Relaxed structures: Cmcm ScGe(010) on P-3m1 CaO2H2(0001)

3 cells of ScGe(010) on 4 of CaO2H2(0001), with [001] along [11-20]; the film is strained by +2.9% and −4.9% in the plane and +0.3% along its normal. The learned potential PET-MAD placed the film on the substrate, for up to three pairs of terminations. DFT then relaxed up to 6 Å on each side of the interface, with the rest of the substrate held and the rest of the film rigid, and the same atoms of each slab alone.

The interface (16 Ca, 18 Ge, 32 H, 32 O and 18 Sc atoms), relaxed in r2SCAN+rVV10:
116
Lattice="3.5726 0 0 0 12.3759 0 0 0 46.08" pbc="T T F"
H 1.794 1.021 6.78
H 0.008 4.114 6.78
H 1.794 7.208 6.78
H 0.008 10.303 6.78
O 1.79 1.023 7.738
O 0.004 4.117 7.738
O 1.79 7.21 7.738
O 0.004 10.305 7.738
Ca 1.792 3.085 8.871
Ca 0.005 6.179 8.871
Ca 1.792 9.273 8.871
Ca 0.005 12.367 8.871
O 0.005 2.055 10.022
O 1.792 5.149 10.022
O 0.005 8.243 10.022
O 1.792 11.337 10.022
H 0 2.052 10.983
H 1.786 5.146 10.983
H 0 8.24 10.983
H 1.786 11.334 10.983
H 1.784 1.031 11.562
H 3.571 4.125 11.562
H 1.784 7.219 11.562
H 3.571 10.313 11.562
O 1.786 1.031 12.524
O 0 4.125 12.524
O 1.786 7.219 12.524
O 0 10.313 12.524
Ca 0 0 13.673
Ca 1.786 3.094 13.673
Ca 0 6.188 13.673
Ca 1.786 9.282 13.673
O 0 2.063 14.822
O 1.786 5.157 14.822
O 0 8.251 14.822
O 1.786 11.345 14.822
H 0 2.063 15.789
H 1.786 5.157 15.789
H 0 8.251 15.789
H 1.786 11.345 15.789
H 1.786 1.031 16.286
H 0 4.125 16.286
H 1.786 7.219 16.286
H 0 10.313 16.286
O 1.786 1.031 17.253
O 0 4.125 17.253
O 1.786 7.219 17.253
O 0 10.313 17.253
Ca 0 0 18.402
Ca 1.786 3.094 18.402
Ca 0 6.188 18.402
Ca 1.786 9.282 18.402
O 0 2.063 19.551
O 1.786 5.157 19.551
O 0 8.251 19.551
O 1.786 11.345 19.551
H 3.226 1.933 20.447
H 1.82 5.093 20.512
H 3.554 8.302 20.513
H 1.782 11.362 20.514
H 3.544 10.271 20.889
H 1.451 1.48 21.054
H 1.8 7.193 21.058
H 0.036 3.842 21.391
O 1.797 1.298 21.938
O 3.547 10.283 21.852
O 1.834 7.21 22.023
O 3.554 4.091 22.322
Ca 3.562 0.045 22.921
Ca 0.044 6.239 23.123
Ca 1.756 9.356 23.058
Ca 1.756 3.073 23.501
O 1.793 11.436 23.922
O 3.48 8.455 24.365
O 3.399 1.732 24.502
O 2.051 5.251 24.498
H 1.65 11.401 24.889
H 0.381 7.896 25.034
H 1.596 5.863 25.138
H 0.137 2.372 25.203
Sc 2.935 0.894 26.648
Sc 2.947 9.122 26.649
Sc 2.912 4.981 26.726
Ge 1.151 2.953 27.124
Ge 1.14 7.058 27.09
Ge 1.145 11.188 27.091
Ge 2.936 7.059 28.938
Ge 2.932 11.184 28.935
Ge 2.939 2.928 28.963
Sc 1.147 0.867 29.379
Sc 1.144 4.996 29.393
Sc 1.146 9.123 29.375
Sc 2.933 2.933 31.69
Sc 2.933 7.058 31.69
Sc 2.933 11.184 31.69
Ge 1.147 0.87 32.15
Ge 1.147 4.995 32.15
Ge 1.147 9.121 32.15
Ge 2.933 0.87 33.979
Ge 2.933 4.996 33.979
Ge 2.933 9.121 33.979
Sc 1.147 2.933 34.438
Sc 1.147 7.058 34.438
Sc 1.147 11.184 34.438
Sc 2.926 0.872 36.711
Sc 2.926 4.997 36.711
Sc 2.926 9.122 36.711
Ge 1.14 2.934 37.192
Ge 1.14 7.06 37.192
Ge 1.14 11.185 37.192
Ge 2.925 2.939 39.093
Ge 2.925 7.064 39.093
Ge 2.925 11.19 39.093
Sc 1.139 0.878 39.316
Sc 1.139 5.003 39.316
Sc 1.139 9.129 39.316

The strained slab of Cmcm ScGe(010) alone (18 Ge and 18 Sc atoms), relaxed in r2SCAN+rVV10:
36
Lattice="3.5726 0 0 0 12.3759 0 0 0 25.6" pbc="T T F"
Sc 2.958 0.869 6.519
Sc 2.958 4.994 6.519
Sc 2.958 9.12 6.519
Ge 1.172 2.932 6.734
Ge 1.172 7.057 6.734
Ge 1.172 11.182 6.734
Ge 2.958 2.931 8.66
Ge 2.958 7.056 8.66
Ge 2.958 11.182 8.66
Sc 1.172 0.868 9.129
Sc 1.172 4.994 9.129
Sc 1.172 9.119 9.129
Sc 2.961 2.929 11.426
Sc 2.961 7.055 11.426
Sc 2.961 11.18 11.426
Ge 1.175 0.867 11.886
Ge 1.175 4.992 11.886
Ge 1.175 9.117 11.886
Ge 2.961 0.867 13.715
Ge 2.961 4.992 13.715
Ge 2.961 9.117 13.715
Sc 1.175 2.929 14.174
Sc 1.175 7.055 14.174
Sc 1.175 11.18 14.174
Sc 2.954 0.868 16.447
Sc 2.954 4.993 16.447
Sc 2.954 9.118 16.447
Ge 1.167 2.931 16.928
Ge 1.167 7.056 16.928
Ge 1.167 11.181 16.928
Ge 2.953 2.935 18.828
Ge 2.953 7.061 18.828
Ge 2.953 11.186 18.828
Sc 1.166 0.874 19.051
Sc 1.166 5 19.051
Sc 1.166 9.125 19.051
